Relaxed surfaces of Ir2MgRhO8 (Immm)

Miller indices refer to the conventional cell with roughly a = 6.3 Å, b = 6.4 Å, c = 6.2 Å. A slab's termination, or an adsorbate's site, needn't be the most stable one. Unless it was free, the lattice is the bulk crystal's, which may come from another functional.

A (010) slab (8 Ir, 4 Mg, 32 O and 4 Rh atoms), relaxed in r2SCAN:
48
Lattice="6.2337 0 0 0 6.3137 0 0 0 26.4234" pbc="T T F"
O 0 0 7.149
O 3.117 0 7.12
Ir 1.582 0 8.306
Ir 4.652 0 8.306
O 1.581 1.909 8.334
O 4.653 1.909 8.334
O 1.581 4.405 8.334
O 4.653 4.405 8.334
Mg 0 3.157 8.477
Rh 3.117 3.157 8.517
O 3.117 0 9.512
O 0 0 9.551
O 0 3.157 10.441
O 3.117 3.157 10.444
Mg 3.117 0 11.521
Rh 0 0 11.556
O 1.527 1.267 11.587
O 4.707 1.267 11.587
O 1.527 5.046 11.587
O 4.707 5.046 11.587
Ir 1.516 3.157 11.654
Ir 4.718 3.157 11.654
O 0 3.157 12.862
O 3.117 3.157 12.862
O 0 0 13.562
O 3.117 0 13.561
Ir 1.601 0 14.77
Ir 4.633 0 14.77
O 1.59 1.889 14.837
O 4.643 1.889 14.837
O 1.59 4.424 14.837
O 4.643 4.424 14.837
Mg 0 3.157 14.902
Rh 3.117 3.157 14.867
O 0 0 15.98
O 3.117 0 15.982
O 0 3.157 16.911
O 3.117 3.157 16.872
Rh 0 0 17.906
Mg 3.117 0 17.947
O 1.536 1.248 18.09
O 4.698 1.248 18.09
Ir 1.535 3.157 18.118
Ir 4.698 3.157 18.118
O 1.536 5.066 18.09
O 4.698 5.066 18.09
O 0 3.157 19.304
O 3.117 3.157 19.275
